Relaxed crystal structures

Ti8Mo8C16H (P-6m2), no spin, relaxed in r2SCAN:
{"group": "P-6m2", "cell": {"a": 6.04, "c": 10.287}, "sites": [["H", "1a", 0, 0, 0], ["Mo", "1e", "2/3", "1/3", 0], ["Mo", "3j", 0.1693, 0.8307, 0], ["Mo", "1d", "1/3", "2/3", 0.5], ["Mo", "3k", 0.8333, 0.1667, 0.5], ["Ti", "2g", 0, 0, 0.2538], ["Ti", "6n", 0.5004, 0.4996, 0.2525], ["C", "2h", "1/3", "2/3", 0.1286], ["C", "6n", 0.8315, 0.1685, 0.1284], ["C", "2i", "2/3", "1/3", 0.3739], ["C", "6n", 0.1667, 0.8333, 0.3738]]}

HfTaMo2C4 (Pnnm), relaxed in r2SCAN:
{"group": "Pnnm", "cell": {"a": 10.452, "b": 5.383, "c": 3.108}, "sites": [["Hf", "2a", 0, 0, 0], ["Ta", "2d", 0, 0.5, 0.5], ["Mo", "4g", 0.2503, 0.3347, 0], ["C", "4g", 0.1254, 0.6618, 0], ["C", "4g", 0.373, 0.6733, 0]]}

Hf3TaMo4C8 (P63/mmc), relaxed in r2SCAN:
{"group": "P6_3/mmc", "cell": {"a": 6.238, "c": 10.493}, "sites": [["Ta", "2a", 0, 0, 0], ["Hf", "6g", 0.5, 0, 0], ["Mo", "2d", "1/3", "2/3", 0.75], ["Mo", "6h", 0.1661, 0.3322, 0.25], ["C", "4f", "1/3", "2/3", 0.1292], ["C", "12k", 0.164, 0.328, 0.6273]]}

Hf4Mo4C7N (P63mc), relaxed in r2SCAN:
{"group": "P6_3mc", "cell": {"a": 6.246, "c": 10.551}, "sites": [["Hf", "2a", 0, 0, 0], ["Hf", "6c", 0.5004, 0.4996, -0.0016], ["Mo", "2b", "1/3", "2/3", 0.7491], ["Mo", "6c", 0.1668, 0.8332, 0.2502], ["N", "2b", "1/3", "2/3", 0.1222], ["C", "2b", "1/3", "2/3", 0.3707], ["C", "6c", 0.1668, 0.8332, 0.6281], ["C", "6c", 0.166, 0.834, 0.8701]]}

Zr3TaMo4C8 (P63/mmc), relaxed in r2SCAN:
{"group": "P6_3/mmc", "cell": {"a": 6.277, "c": 10.529}, "sites": [["Ta", "2a", 0, 0, 0], ["Zr", "6g", 0.5, 0, 0], ["Mo", "2d", "1/3", "2/3", 0.75], ["Mo", "6h", 0.1657, 0.3314, 0.25], ["C", "4f", "1/3", "2/3", 0.1318], ["C", "12k", 0.1628, 0.3256, 0.6288]]}

Hf3TaMo4C8 (P2/m), relaxed in r2SCAN:
{"group": "P2/m", "cell": {"a": 5.402, "b": 3.118, "c": 10.499, "beta": 89.94}, "sites": [["Hf", "1a", 0, 0, 0], ["Ta", "1e", 0.5, 0.5, 0], ["Hf", "1c", 0, 0, 0.5], ["Hf", "1h", 0.5, 0.5, 0.5], ["Mo", "2m", 0.3347, 0, 0.2483], ["Mo", "2n", 0.8332, 0.5, 0.2479], ["C", "2m", 0.6615, 0, 0.1244], ["C", "2n", 0.1727, 0.5, 0.1261], ["C", "2m", 0.6673, 0, 0.3695], ["C", "2n", 0.1666, 0.5, 0.3696]]}
